Relaxed structures from a DFT study of OH adsorbed on Ir(111), with a quarter layer of O in fcc hollows (2×2)

They can include metastable forms and reference structures, such as a clean host or a free molecule. Learned potentials proposed many of the starting structures, and made any amorphous part.

A slab (HIr64O5), relaxed in rev-vdW-DF2 with the first 32 atoms held:
70
Lattice="10.9141 0 0 -5.4571 9.4519 0 0 0 25.1625" pbc="T T F"
Ir 0 1.575 5.032
Ir 2.729 1.575 5.032
Ir 5.457 1.575 5.032
Ir 8.186 1.575 5.032
Ir -1.364 3.938 5.032
Ir 1.364 3.938 5.032
Ir 4.092 3.938 5.032
Ir 6.821 3.938 5.032
Ir -2.729 6.302 5.032
Ir 0 6.302 5.032
Ir 2.729 6.302 5.032
Ir 5.457 6.302 5.032
Ir -4.092 8.664 5.032
Ir -1.364 8.664 5.032
Ir 1.364 8.664 5.032
Ir 4.092 8.664 5.032
Ir 1.364 0.788 7.26
Ir 4.092 0.788 7.26
Ir 6.821 0.788 7.26
Ir 9.55 0.788 7.26
Ir 0 3.15 7.26
Ir 2.729 3.15 7.26
Ir 5.457 3.15 7.26
Ir 8.186 3.15 7.26
Ir -1.364 5.514 7.26
Ir 1.364 5.514 7.26
Ir 4.092 5.514 7.26
Ir 6.821 5.514 7.26
Ir -2.729 7.877 7.26
Ir 0 7.877 7.26
Ir 2.729 7.877 7.26
Ir 5.457 7.877 7.26
Ir -1.363 2.362 9.44
Ir 4.099 2.361 9.442
Ir -2.723 4.722 9.439
Ir 0 4.721 9.438
Ir 2.734 4.722 9.435
Ir 5.458 4.724 9.441
Ir -4.091 7.091 9.442
Ir -5.454 9.449 9.436
Ir -2.724 9.449 9.441
Ir 1.367 2.362 9.464
Ir 6.824 2.36 9.46
Ir -1.36 7.088 9.459
Ir 1.366 7.095 9.461
Ir 4.092 7.088 9.461
Ir 0.021 9.438 9.473
Ir 2.713 9.44 9.478
Ir -1.359 3.937 11.634
Ir 4.092 3.938 11.633
Ir -4.091 8.666 11.634
Ir 0.055 1.609 11.705
Ir 2.669 1.612 11.705
Ir 5.507 1.631 11.701
Ir 8.133 1.628 11.699
Ir 1.365 3.882 11.705
Ir 6.822 3.882 11.704
Ir -2.681 6.329 11.703
Ir -0.07 6.318 11.691
Ir 2.795 6.314 11.691
Ir 5.407 6.331 11.707
Ir -1.391 8.594 11.698
Ir 4.118 8.6 11.696
Ir 1.367 8.662 11.714
O 4.096 0.786 12.906
O 9.546 0.79 12.911
O 1.362 5.529 12.929
O 6.823 5.512 12.929
O 1.346 8.703 13.675
H 1.323 7.793 14.036

A slab (HIr64O5), relaxed in vdW-DF2 with the first 32 atoms held:
70
Lattice="11.2731 0 0 -5.6365 9.7628 0 0 0 25.99" pbc="T T F"
Ir 0 1.627 5.198
Ir 2.818 1.627 5.198
Ir 5.637 1.627 5.198
Ir 8.455 1.627 5.198
Ir -1.409 4.068 5.198
Ir 1.409 4.068 5.198
Ir 4.227 4.068 5.198
Ir 7.045 4.068 5.198
Ir -2.818 6.509 5.198
Ir 0 6.509 5.198
Ir 2.818 6.509 5.198
Ir 5.637 6.509 5.198
Ir -4.227 8.949 5.198
Ir -1.409 8.949 5.198
Ir 1.409 8.949 5.198
Ir 4.227 8.949 5.198
Ir 1.409 0.814 7.499
Ir 4.227 0.814 7.499
Ir 7.045 0.814 7.499
Ir 9.864 0.814 7.499
Ir 0 3.254 7.499
Ir 2.818 3.254 7.499
Ir 5.637 3.254 7.499
Ir 8.455 3.254 7.499
Ir -1.409 5.695 7.499
Ir 1.409 5.695 7.499
Ir 4.227 5.695 7.499
Ir 7.045 5.695 7.499
Ir -2.818 8.136 7.499
Ir 0 8.136 7.499
Ir 2.818 8.136 7.499
Ir 5.637 8.136 7.499
Ir 4.233 2.436 9.742
Ir 9.863 2.439 9.74
Ir -2.811 4.876 9.735
Ir 0 4.879 9.738
Ir 2.824 4.878 9.734
Ir 5.636 4.88 9.739
Ir -4.227 7.325 9.741
Ir -5.634 9.758 9.736
Ir -2.812 9.76 9.742
Ir 1.409 2.44 9.768
Ir 7.045 2.44 9.765
Ir -1.409 7.322 9.762
Ir 1.41 7.328 9.77
Ir 4.225 7.323 9.764
Ir 0.028 9.743 9.784
Ir 2.803 9.751 9.785
Ir -1.402 4.065 12.005
Ir 4.225 4.067 12.004
Ir -4.226 8.954 12.004
Ir 0.099 1.69 12.108
Ir 2.71 1.695 12.106
Ir 5.73 1.718 12.103
Ir 8.354 1.719 12.1
Ir 1.409 3.967 12.11
Ir 7.047 3.989 12.109
Ir -2.749 6.546 12.108
Ir -0.126 6.544 12.096
Ir 2.935 6.54 12.095
Ir 5.559 6.552 12.113
Ir -1.443 8.822 12.101
Ir 4.258 8.826 12.097
Ir 1.407 8.948 12.092
O 4.229 0.812 13.2
O 9.857 0.814 13.202
O 1.406 5.712 13.236
O 7.044 5.697 13.286
O 1.433 9.009 14.103
H 1.257 8.13 14.485

A slab (HIr64O5), relaxed in RPBE with the first 32 atoms held:
70
Lattice="10.9911 0 0 -5.4956 9.5186 0 0 0 25.34" pbc="T T F"
Ir 0 1.586 5.068
Ir 2.748 1.586 5.068
Ir 5.496 1.586 5.068
Ir 8.244 1.586 5.068
Ir -1.373 3.966 5.068
Ir 1.373 3.966 5.068
Ir 4.121 3.966 5.068
Ir 6.869 3.966 5.068
Ir -2.748 6.346 5.068
Ir 0 6.346 5.068
Ir 2.748 6.346 5.068
Ir 5.496 6.346 5.068
Ir -4.121 8.725 5.068
Ir -1.373 8.725 5.068
Ir 1.373 8.725 5.068
Ir 4.121 8.725 5.068
Ir 1.373 0.794 7.311
Ir 4.121 0.794 7.311
Ir 6.869 0.794 7.311
Ir 9.617 0.794 7.311
Ir 0 3.173 7.311
Ir 2.748 3.173 7.311
Ir 5.496 3.173 7.311
Ir 8.244 3.173 7.311
Ir -1.373 5.553 7.311
Ir 1.373 5.553 7.311
Ir 4.121 5.553 7.311
Ir 6.869 5.553 7.311
Ir -2.748 7.932 7.311
Ir 0 7.932 7.311
Ir 2.748 7.932 7.311
Ir 5.496 7.932 7.311
Ir -1.373 2.379 9.503
Ir 1.377 2.378 9.527
Ir 4.128 2.378 9.505
Ir 6.872 2.376 9.525
Ir -2.742 4.755 9.501
Ir 0 4.755 9.501
Ir 2.754 4.756 9.498
Ir 5.496 4.757 9.504
Ir -4.119 7.141 9.504
Ir -1.369 7.138 9.524
Ir 1.376 7.146 9.527
Ir 4.121 7.138 9.527
Ir -5.492 9.515 9.498
Ir -2.744 9.515 9.503
Ir 0.023 9.503 9.538
Ir 2.731 9.505 9.544
Ir -1.369 3.966 11.71
Ir 4.121 3.967 11.708
Ir -4.12 8.727 11.71
Ir 0.057 1.621 11.786
Ir 2.685 1.625 11.787
Ir 5.546 1.645 11.782
Ir 8.191 1.642 11.779
Ir 1.374 3.906 11.786
Ir 6.87 3.91 11.786
Ir -2.7 6.373 11.786
Ir -0.071 6.362 11.773
Ir 2.815 6.357 11.773
Ir 5.445 6.375 11.789
Ir -1.402 8.653 11.78
Ir 1.377 8.725 11.811
Ir 4.149 8.66 11.777
O 4.119 0.795 12.995
O 9.618 0.798 13.001
O 1.371 5.559 13.02
O 6.871 5.551 13.024
O 1.359 8.774 13.79
H 1.359 7.864 14.139
